Relaxed structures: Fm-3m NaCl(110) on R-3m SrUO4(11-20)

2 cells of NaCl(110) on 1 of SrUO4(11-20), with [1-12] along [1-10-1]; the film is strained by −0.5% and −3.5% in the plane and +2.0% along its normal. The learned potential PET-MAD placed the film on the substrate, for up to three pairs of terminations. DFT then relaxed up to 6 Å on each side of the interface, with the rest of the substrate held and the rest of the film rigid, and the same atoms of each slab alone.

The interface (20 Cl, 20 Na, 40 O, 10 Sr and 10 U atoms), relaxed in r2SCAN+rVV10:
100
Lattice="6.5825 0 0 -2.3162 6.3541 0 0 0 51.84" pbc="T T F"
Sr -1.148 3.164 6.746
O 5.156 0.599 6.759
O 3.001 2.038 6.757
O 1.317 4.263 6.783
O -0.845 5.714 6.765
U 0.997 6.339 6.991
O 4.006 3.794 8.647
O 0.273 2.541 8.659
U 2.141 3.166 8.73
Sr -2.304 6.346 8.716
O 2.384 0.862 8.856
O 1.905 5.478 8.86
O 5.141 0.683 10.746
O 3.02 2.325 10.705
Sr -1.155 3.175 10.71
O 1.252 4.026 10.715
O -0.872 5.668 10.746
U 0.979 6.349 10.765
Sr 0 0 12.68
O 2.446 0.892 12.68
O 0.279 2.501 12.68
U 2.133 3.177 12.68
O 3.987 3.853 12.68
O 1.82 5.462 12.68
U 3.291 0 14.632
O 5.146 0.676 14.632
O 2.978 2.285 14.632
Sr -1.158 3.177 14.632
O 1.288 4.069 14.632
O -0.879 5.678 14.632
Sr 0 0 16.584
O 2.446 0.892 16.584
O 0.279 2.501 16.584
U 2.133 3.177 16.584
O 3.987 3.853 16.584
O 1.82 5.462 16.584
U 3.291 0 18.537
O 5.146 0.676 18.537
O 2.978 2.285 18.537
Sr -1.158 3.177 18.537
O 1.288 4.069 18.537
O -0.879 5.678 18.537
Sr 0.001 0.009 20.497
O 2.43 0.879 20.502
O 0.268 2.497 20.474
U 2.122 3.182 20.462
O 3.978 3.87 20.477
O 1.833 5.492 20.483
O 2.992 2.304 22.405
O 1.23 4.073 22.355
U 3.3 0.012 22.473
O 5.153 0.686 22.474
Sr 5.386 3.212 22.466
O -0.885 5.741 22.538
U 2.081 3.21 24.279
O 1.779 5.41 24.331
Sr 6.55 0.051 24.43
O 0.209 2.631 24.399
O 3.952 3.797 24.53
O 2.392 1.163 24.558
Na 3.34 0.031 26.371
Na 5.43 3.149 26.369
Cl 1.623 3.655 27.013
Cl 5.946 0.56 27.106
Cl 2.827 0.421 28.983
Cl 4.987 3.635 28.968
Na 0.646 2.012 29.104
Na 2.778 5.194 29.108
Cl 6.139 0.443 31.045
Na 3.919 2.026 30.96
Cl 1.695 3.615 31.034
Na -0.534 5.204 30.98
Cl 2.849 0.442 33.021
Na 0.624 2.031 33.021
Cl 4.982 3.619 33.021
Na 2.757 5.208 33.021
Cl 6.14 0.442 35.023
Na 3.915 2.031 35.023
Cl 1.691 3.619 35.023
Na -0.534 5.208 35.023
Cl 2.849 0.442 37.025
Na 0.624 2.031 37.025
Cl 4.982 3.619 37.025
Na 2.757 5.208 37.025
Cl 6.14 0.442 39.027
Na 3.915 2.031 39.027
Cl 1.691 3.619 39.027
Na -0.534 5.208 39.027
Cl 2.852 0.442 41.048
Na 0.624 2.03 40.997
Cl 4.985 3.62 41.048
Na 2.757 5.207 40.997
Cl 6.146 0.44 42.997
Cl 1.696 3.617 42.997
Na 3.925 2.033 43.096
Na -0.525 5.21 43.096
Na 0.628 2.026 44.859
Na 2.761 5.203 44.859
Cl 2.859 0.441 45.068
Cl 4.992 3.618 45.068

The strained slab of Fm-3m NaCl(110) alone (20 Cl and 20 Na atoms), relaxed in r2SCAN+rVV10:
40
Lattice="6.5825 0 0 -2.3162 6.3541 0 0 0 32" pbc="T T F"
Cl 6.141 0.479 6.958
Cl 1.698 3.655 6.952
Na 3.907 2.064 7.152
Na -0.539 5.239 7.152
Na 0.625 2.072 8.922
Na 2.761 5.245 8.919
Cl 2.845 0.477 9.022
Cl 4.981 3.655 9.023
Cl 6.136 0.48 10.983
Na 3.909 2.067 11.029
Cl 1.685 3.659 10.982
Na -0.54 5.247 11.031
Cl 2.84 0.482 13.001
Na 0.615 2.07 13.001
Cl 4.973 3.659 13.001
Na 2.749 5.247 13.001
Cl 6.131 0.482 15.003
Na 3.907 2.07 15.003
Cl 1.682 3.659 15.003
Na -0.543 5.247 15.003
Cl 2.84 0.482 17.005
Na 0.615 2.07 17.005
Cl 4.973 3.659 17.005
Na 2.749 5.247 17.005
Cl 6.131 0.482 19.006
Na 3.907 2.07 19.006
Cl 1.682 3.659 19.006
Na -0.543 5.247 19.006
Cl 2.843 0.482 21.027
Na 0.615 2.069 20.977
Cl 4.976 3.659 21.027
Na 2.748 5.247 20.977
Cl 6.137 0.48 22.977
Cl 1.688 3.657 22.977
Na 3.916 2.073 23.076
Na -0.533 5.25 23.076
Na 0.619 2.066 24.839
Na 2.752 5.243 24.839
Cl 2.85 0.481 25.048
Cl 4.983 3.658 25.048
